Relaxed surfaces of CsAs2Cu4 (R-3m)

Miller indices refer to the conventional cell with roughly a = 4.2 Å, c = 27.3 Å. A slab's termination, or an adsorbate's site, needn't be the most stable one. Unless it was free, the lattice is the bulk crystal's, which may come from another functional.

A (0001) slab (8 As, 4 Cs and 16 Cu atoms), relaxed in r2SCAN+rVV10:
28
Lattice="4.0822 0 0 0 7.0706 0 0 0 34.9142" pbc="T T F"
Cs 0 7.019 8.437
As 0 2.389 10.869
As 2.041 5.865 10.927
Cu 2.041 1.184 11.455
Cu 0 4.712 11.487
Cu 0 0.013 12.27
Cu 2.041 3.527 12.264
Cu 0 2.366 13.348
Cu 2.041 5.887 13.392
Cu 2.041 1.184 14.158
Cu 0 4.713 14.198
As 0 0.005 14.727
As 2.041 3.536 14.731
Cs 0 2.351 17.456
Cs 2.041 5.898 17.458
As 2.041 1.173 20.188
As 0 4.713 20.183
Cu 2.041 3.536 20.716
Cu 0 7.065 20.756
Cu 0 2.362 21.522
Cu 2.041 5.883 21.566
Cu 2.041 1.166 22.644
Cu 0 4.722 22.651
Cu 2.041 3.537 23.427
Cu 0 7.065 23.459
As 0 2.384 23.987
As 2.041 5.86 24.045
Cs 2.041 1.23 26.477

A (01-18) slab (20 As, 10 Cs and 40 Cu atoms), relaxed in r2SCAN+rVV10 with the first 28 atoms held:
70
Lattice="8.1644 0 0 0 13.2195 0 0 0 28.7715" pbc="T T F"
Cu 0 0.612 12.174
Cu 4.082 0.612 12.174
Cu 2.041 2.799 12.718
Cu 6.123 2.799 12.718
As 0 4.586 12.856
As 4.082 4.586 12.856
Cs 0 8.177 13.147
Cs 4.082 8.177 13.147
As 0 11.768 13.438
As 4.082 11.768 13.438
Cu 2.041 0.336 13.575
Cu 6.123 0.336 13.575
Cu 0 2.523 14.119
Cu 4.082 2.523 14.119
Cu 2.041 11.31 14.653
Cu 6.123 11.31 14.653
Cu 0 0.278 15.197
Cu 4.082 0.278 15.197
As 2.041 2.065 15.334
As 6.123 2.065 15.334
Cs 2.041 5.656 15.625
Cs 6.123 5.656 15.625
As 2.041 9.247 15.916
As 6.123 9.247 15.916
Cu 0 11.034 16.053
Cu 4.082 11.034 16.053
Cu 2.041 0.002 16.597
Cu 6.123 0.002 16.597
Cs 6.654 1.601 7.334
As 0.194 4.471 8.12
As 4.103 3.814 8.495
Cu 6.105 5.427 8.89
Cu 2.283 5.52 8.917
Cu 0.109 6.805 9.054
Cu 4.175 7.183 9.443
Cu 1.821 3.207 9.504
Cu 6.048 3.366 10.151
As 2.036 7.435 10.306
As 6.316 7.375 10.282
Cu 8.119 4.884 10.438
Cu 4.151 5.062 10.497
Cs 2.008 10.951 10.46
Cs 6.072 10.885 10.553
As 1.992 1.121 10.839
As 6.112 1.082 10.917
Cu 3.85 2.687 10.918
Cu 0.035 2.686 11.18
Cu 2.037 5.318 11.671
Cu 6.149 5.398 11.79
Cu 8.139 8.435 16.981
Cu 4.086 8.515 17.1
Cu 6.088 11.147 17.591
Cu 2.273 11.146 17.854
As 4.132 12.712 17.932
As 0.012 12.751 17.854
Cs 0.051 2.949 18.218
Cs 4.115 2.882 18.311
Cu 1.972 8.771 18.274
Cu 6.169 8.949 18.334
As 4.087 6.399 18.465
As 7.972 6.458 18.489
Cu 0.076 10.467 18.62
Cu 1.949 6.65 19.328
Cu 4.302 10.626 19.267
Cu 6.014 7.029 19.718
Cu 3.84 8.313 19.855
Cu 0.019 8.406 19.881
As 2.02 10.019 20.277
As 5.93 9.362 20.651
Cs 7.634 12.232 21.438

A (21-37) slab (18 As, 9 Cs and 36 Cu atoms), relaxed in r2SCAN+rVV10 with the first 26 atoms held:
63
Lattice="10.8005 0 0 -5.4002 9.7775 0 0 0 27.7449" pbc="T T F"
Cu 3.857 4.662 11.791
Cs 10.029 1.278 11.989
Cu 6.172 5.567 11.956
Cu -2.314 6.767 12.023
Cu 0 7.672 12.188
As 2.314 8.331 12.436
As -2.314 4.429 12.809
Cu 0 5.088 13.057
Cu 2.314 5.993 13.223
Cs 6.172 1.704 13.256
Cu 4.629 7.193 13.289
Cu -3.857 8.098 13.454
As -1.543 8.757 13.703
As 4.629 4.855 14.076
Cu 6.943 5.514 14.324
Cs 2.314 2.13 14.522
Cu -1.543 6.42 14.489
Cu 0.771 7.619 14.555
Cu 3.086 8.524 14.721
As 5.4 9.183 14.969
As 0.771 5.281 15.342
Cu 3.086 5.94 15.59
Cs 9.258 2.557 15.789
Cu 5.4 6.846 15.756
Cu -3.086 8.045 15.822
Cu -0.771 8.95 15.987
Cs 5.742 9.017 7.693
Cu -1.514 5.063 8.568
As 3.057 6.845 8.575
As -1.495 2.766 8.711
Cu 0.765 6.142 8.745
Cs 6.775 0.223 8.929
As -1.268 7.316 9.296
Cu 0.448 3.726 9.495
Cu 4.978 5.749 9.538
Cu 2.737 4.724 9.587
Cu -3.37 6.276 9.859
As 5.603 3.695 10.334
Cu 7.996 3.889 10.441
Cs 3.141 0.834 10.521
Cu -0.694 5.482 10.827
Cu 3.866 7.467 10.818
Cu 1.658 6.447 10.943
As 6.174 7.932 11.183
As 1.563 3.94 11.581
As 1.485 9.697 16.214
As -3.072 5.683 16.659
Cu 1.653 7.358 16.846
Cu -0.659 6.322 16.922
Cu 4.074 8.546 16.881
As 3.208 0.186 17.647
Cu -4.467 9.254 17.659
As 3.722 5.977 18.024
Cu 6.067 6.781 18.032
Cu -2.341 7.637 18.14
Cu -0.017 8.695 18.239
Cs 5.808 2.905 18.279
Cu 2.376 9.415 18.389
As 9.924 0.442 18.918
Cs 1.282 3.353 19.116
Cu 1.882 7.125 19.198
Cu 4.256 7.954 19.206
As -0.391 6.661 19.323

A (2 1 -3 13) slab (20 As, 10 Cs and 40 Cu atoms), relaxed in r2SCAN+rVV10 with the first 23 atoms held:
70
Lattice="10.8005 0 0 -2.3144 10.9273 0 0 0 28.0235" pbc="T T F"
Cu 5.4 1.121 11.901
Cu 8.486 4.85 12.723
Cu 6.172 3.931 12.772
As 0 5.548 12.811
As 10.029 1.131 12.946
Cs -1.543 8.803 12.879
Cu 1.543 1.829 13.034
Cu 3.857 2.749 12.985
Cu 2.314 4.639 13.905
Cu 4.629 5.558 13.856
As 6.943 6.256 13.945
Cs 5.4 9.511 14.012
As 6.172 1.839 14.079
Cu 0 3.457 14.118
Cu 8.486 2.537 14.167
Cu 9.258 5.347 15.038
Cu 0.771 6.266 14.989
As 3.086 6.964 15.078
Cs 1.543 10.219 15.145
As 2.314 2.547 15.212
Cu 4.629 3.245 15.301
Cu 6.943 4.165 15.252
Cu 7.715 6.974 16.122
As 4.773 2.57 8.289
Cu 2.567 1.83 8.432
Cu 0.188 1.011 8.627
Cs -0.852 6.347 8.815
As 0.787 3.288 9.12
As 8.548 9.748 9.286
Cu 6.779 1.887 9.583
Cu 9.264 2.561 9.634
Cu 4.504 0.73 9.723
Cs 5.907 7.241 9.769
Cu -0.244 10.794 9.881
Cu 5.229 3.523 10.444
Cu 9.272 0.179 10.471
As 7.628 4.114 10.561
As 4.598 10.7 10.597
Cu 2.992 2.495 10.696
Cu 0.565 1.572 10.912
Cu 1.411 4.147 11.441
Cs 2.219 8.041 11.435
As 3.749 4.865 11.703
Cu 7.853 1.843 11.837
Cu 9.954 3.305 11.817
As 3.14 0.342 11.917
As -0.815 7.749 16.128
Cu 3.158 4.8 16.208
Cu 5.265 6.268 16.185
Cs 0.077 0.031 16.418
As 9.369 3.244 16.364
Cu 0.919 3.919 16.629
Cu 1.741 6.536 17.126
Cu -0.659 5.595 17.298
As 6.191 8.368 17.365
Cs 6.967 0.781 17.535
As 5.514 4.033 17.463
Cu 3.843 7.921 17.55
Cu 7.896 4.644 17.627
Cu 0.273 8.289 18.144
Cu 8.653 7.424 18.269
Cu 3.857 5.544 18.396
Cu 6.318 6.296 18.454
As 2.288 9.277 18.781
Cs 3.269 1.744 18.953
As 1.563 4.823 18.951
Cu 2.127 7.09 19.42
Cu -0.277 6.286 19.553
As 8.246 5.732 19.828
Cs 9.813 2.74 20.202

A (1 2 -3 11) slab (18 As, 9 Cs and 36 Cu atoms), relaxed in r2SCAN+rVV10 with the first 25 atoms held:
63
Lattice="10.8005 0 0 -3.8573 10.4825 0 0 0 27.2208" pbc="T T F"
As 3.086 6.438 11.734
Cu 6.943 9.243 11.705
As 8.486 0.163 11.943
Cu 0.771 7.84 11.972
Cs 3.857 2.988 12.429
Cu 5.4 6.712 12.383
Cu -1.543 9.747 12.476
As -0.771 5.813 12.915
Cu 3.086 8.618 12.887
As 0.771 10.021 13.124
Cu 7.715 7.216 13.153
Cs 0 2.364 13.61
Cu 1.543 6.087 13.564
Cu 5.4 9.122 13.657
As 6.172 5.189 14.096
Cu -0.771 7.994 14.068
Cu 3.857 6.591 14.334
As -3.086 9.396 14.306
Cu 8.486 5.463 14.745
Cs 6.943 1.739 14.792
Cu 1.543 8.498 14.838
Cu 6.172 7.369 15.249
As 2.314 4.564 15.278
Cu 0 5.967 15.515
As 3.857 8.772 15.487
Cs 4.976 5.157 8.244
As 3.84 8.513 8.295
Cu 1.611 9.764 8.804
Cu 3.516 0.99 9.215
As -0.092 7.89 9.212
Cu 6.031 8.916 9.202
As 5.767 1.554 9.31
Cu 7.804 0.042 9.496
Cs 0.718 4.436 9.571
Cu -2.229 9.214 9.836
Cu 2.231 7.756 9.919
Cu 10.142 0.599 10.25
As 7.005 7.129 10.479
As 1.601 0.995 10.566
Cu 0.064 9.728 10.73
Cu 4.433 8.387 10.885
Cs 7.796 3.704 11.151
Cu -1.478 7.3 11.165
Cu 6.129 0.119 11.316
Cu 4.671 4.608 15.905
Cs 3.004 1.024 16.069
Cu -2.379 7.91 16.056
Cu 2.511 6.823 16.335
Cu 6.879 5.482 16.49
As 9.2 3.732 16.655
As -0.062 8.081 16.742
Cu 0.659 4.128 16.971
Cu 4.712 7.454 17.301
Cu -1.628 5.996 17.385
Cs 10.083 0.291 17.65
Cu 2.997 4.686 17.725
As 5.033 3.173 17.911
Cu 7.284 3.737 18.006
Cu 0.912 6.294 18.019
As 7.035 7.32 18.009
Cu 5.332 5.446 18.417
As 3.104 6.697 18.926
Cs 1.968 10.053 18.977
